Relaxed structures from a DFT study of the reaction O-MoOCl3* + H2S → O-MoOCl2(SH)* + HCl (co-reactant's ligand exchange; following O-H* + MoOCl4 → O-MoOCl3* + HCl; the grafted Mo is bonded to one O of the surface) on α-cristobalite SiO2(101) with 4.9 single silanols per nm²

They can include metastable forms and reference structures, such as a clean host or a free molecule. Learned potentials proposed many of the starting structures, and made any amorphous part.

A slab (Cl2H16MoO65SSi32), relaxed in r2SCAN+rVV10 with the first 40 atoms held:
117
Lattice="12.8567 0 0 -2.0524 12.6918 0 0 0 27.5" pbc="T T F"
H 7.08 2.814 6
H 3.353 5.987 6
H -0.375 9.16 6
H 8.755 12.333 6
H 1.73 0.184 6.474
H 10.859 3.357 6.474
H 7.132 6.53 6.474
H 3.405 9.703 6.474
O 5.86 1.102 7.332
O 2.133 4.275 7.332
O 11.262 7.448 7.332
O 7.535 10.621 7.332
Si 6.589 2.542 7.355
Si 2.862 5.715 7.355
Si -0.866 8.888 7.355
Si 8.264 12.061 7.355
Si 2.254 0.294 7.843
O 9.266 0.518 7.774
Si 11.383 3.467 7.843
O 5.539 3.691 7.774
Si 7.656 6.64 7.843
O 1.812 6.864 7.774
Si 3.929 9.813 7.843
O 10.942 10.037 7.774
O 0 2.816 7.898
O 9.129 5.989 7.898
O 5.402 9.162 7.898
O 1.675 12.335 7.898
Si 5.232 0.017 8.345
O 2.383 1.84 8.29
Si 1.505 3.19 8.345
O 11.512 5.013 8.29
Si 10.634 6.363 8.345
O 7.785 8.186 8.29
Si 6.907 9.536 8.345
O 4.058 11.358 8.29
O 7.806 2.577 8.414
O 4.078 5.75 8.414
O 0.351 8.923 8.414
O 9.48 12.096 8.414
Si 5.382 4.896 8.847
Si 9.103 1.718 8.852
O 10.408 2.671 8.865
O 6.681 5.852 8.862
Si 1.65 8.064 8.855
O 2.952 9.02 8.863
Si 10.775 11.239 8.852
O -0.774 12.189 8.866
O 5.237 0.636 9.84
O 1.538 3.796 9.841
O 10.668 7.002 9.824
O 6.945 10.186 9.818
O 8.883 1.148 10.345
O 5.213 4.331 10.348
O 10.541 10.676 10.348
O 1.46 7.486 10.352
O 9.261 5.29 11.227
O 5.477 8.504 11.189
Si 4.606 0.373 11.303
O 0.09 2.114 11.259
Si 0.876 3.529 11.286
Si 10.016 6.722 11.267
Si 6.273 9.914 11.251
O 1.753 11.657 11.27
O -0.139 4.739 11.62
O 8.974 7.904 11.615
O 5.253 11.11 11.605
O 3.606 1.588 11.685
Si 9.396 1.321 11.871
Si 5.71 4.559 11.872
Si 1.941 7.679 11.888
Si 11.037 10.829 11.879
O 10.864 0.677 12.034
O -0.349 10.19 12.04
O 7.169 3.928 12.124
O 3.424 7.083 12.112
O 9.535 2.878 12.279
O 5.827 6.123 12.257
Si 4.965 7.484 12.346
O 2.038 9.241 12.285
O -1.683 12.379 12.33
O 5.773 0.369 12.418
Si 12.39 1.072 12.377
O 2.031 3.539 12.422
Si 8.723 4.269 12.375
O 11.181 6.747 12.389
O 7.427 9.904 12.381
Si 1.178 10.604 12.364
O 8.361 0.542 12.837
Si 3.406 2.769 12.769
O 4.632 3.807 12.806
Si -0.364 5.873 12.756
O 0.912 6.864 12.835
Si 8.736 9.032 12.753
O 10.011 10.025 12.838
Si 5.054 12.219 12.771
O 12.544 1.8 13.821
O 8.944 4.971 13.83
O 5.172 8.213 13.794
O 1.367 11.269 13.831
H 9.842 4.916 14.187
O -0.715 5.158 14.176
H 6.067 8.162 14.16
O 8.376 8.318 14.171
H 4.917 10.502 14.185
O 4.846 11.466 14.201
O 3.257 2.15 14.268
H -0.347 4.28 14.33
H 8.722 7.432 14.323
H 0.595 11.499 14.368
H 0.23 1.357 14.492
Cl 5.961 2.164 15.282
H 3.352 11.774 15.554
Cl 1.72 0.238 15.82
Mo 3.877 1.368 15.856
S 2.766 12.142 16.729
O 3.53 2.274 17.194

A slab (Cl2H16MoO65SSi32), relaxed in r2SCAN+rVV10 with the first 40 atoms held:
117
Lattice="12.8567 0 0 -2.0524 12.6918 0 0 0 27.5" pbc="T T F"
H 7.08 2.814 6
H 3.353 5.987 6
H -0.375 9.16 6
H 8.755 12.333 6
H 1.73 0.184 6.474
H 10.859 3.357 6.474
H 7.132 6.53 6.474
H 3.405 9.703 6.474
O 5.86 1.102 7.332
O 2.133 4.275 7.332
O 11.262 7.448 7.332
O 7.535 10.621 7.332
Si 6.589 2.542 7.355
Si 2.862 5.715 7.355
Si -0.866 8.888 7.355
Si 8.264 12.061 7.355
Si 2.254 0.295 7.843
O 9.267 0.518 7.773
Si 11.383 3.467 7.843
O 5.539 3.691 7.773
Si 7.656 6.64 7.843
O 1.812 6.864 7.773
Si 3.929 9.813 7.843
O 10.941 10.037 7.773
O 0 2.816 7.898
O 9.129 5.989 7.898
O 5.402 9.162 7.898
O 1.675 12.335 7.898
Si 5.232 0.017 8.345
O 2.383 1.84 8.29
Si 1.505 3.19 8.345
O 11.512 5.013 8.29
Si 10.634 6.363 8.345
O 7.785 8.186 8.29
Si 6.907 9.536 8.345
O 4.058 11.358 8.29
O 7.806 2.577 8.414
O 4.078 5.75 8.414
O 0.351 8.923 8.414
O 9.481 12.096 8.414
Si 9.102 1.718 8.849
O 10.408 2.67 8.864
Si 5.379 4.894 8.851
O 6.682 5.847 8.865
Si 1.648 8.066 8.854
O 2.954 9.018 8.865
Si 10.778 11.239 8.85
O -0.773 12.192 8.864
O 5.255 0.647 9.833
O 1.553 3.81 9.834
O 10.648 6.994 9.83
O 6.959 10.162 9.826
O 8.877 1.131 10.335
O 10.567 10.682 10.349
O 5.19 4.332 10.355
O 1.434 7.508 10.356
O 0.102 2.121 11.224
O 5.525 8.478 11.247
O 1.815 11.618 11.235
Si 4.644 0.344 11.292
Si 0.89 3.532 11.273
O 9.284 5.301 11.291
Si 10.033 6.736 11.3
Si 6.324 9.887 11.277
O -0.12 4.731 11.629
O 5.294 11.083 11.613
O 3.604 1.525 11.682
O 9.008 7.923 11.673
Si 9.416 1.306 11.85
Si 5.719 4.517 11.875
Si 1.961 7.651 11.881
Si 11.098 10.847 11.869
O 10.886 0.652 11.985
O 3.441 7.032 12.015
O -0.285 10.207 12.004
O 7.182 3.878 12.064
O 9.561 2.862 12.249
Si 12.404 1.072 12.329
O 5.811 6.065 12.315
O 2.071 9.202 12.344
Si 1.242 10.588 12.349
O -1.635 12.404 12.308
O 5.818 0.361 12.398
O 2.059 3.515 12.402
Si 8.723 4.239 12.385
O 11.231 6.759 12.385
Si 4.967 7.44 12.365
O 7.48 9.897 12.4
Si 3.415 2.722 12.738
O 8.399 0.527 12.837
O 4.676 3.708 12.822
Si -0.338 5.865 12.769
O 0.955 6.834 12.847
Si 8.812 9.069 12.811
O 10.084 10.065 12.845
Si 5.093 12.199 12.762
O 12.542 1.841 13.762
O 5.171 8.064 13.848
O 1.4 11.369 13.767
O 8.831 4.85 13.88
H 4.985 8.999 14.006
O 4.907 11.35 14.137
O -0.672 5.145 14.187
H 9.708 5.055 14.226
O 3.221 2.086 14.251
H -0.413 4.221 14.276
O 8.675 8.452 14.295
H 0 1.33 14.515
H 7.886 7.938 14.489
H 1.709 10.92 14.561
H 4.62 11.819 14.927
Cl 5.807 1.464 15.592
Mo 3.52 1.265 15.871
Cl 1.486 0.188 15.973
S 2.323 11.907 16.857
O 3.297 2.371 17.084
H 1.173 11.312 17.221
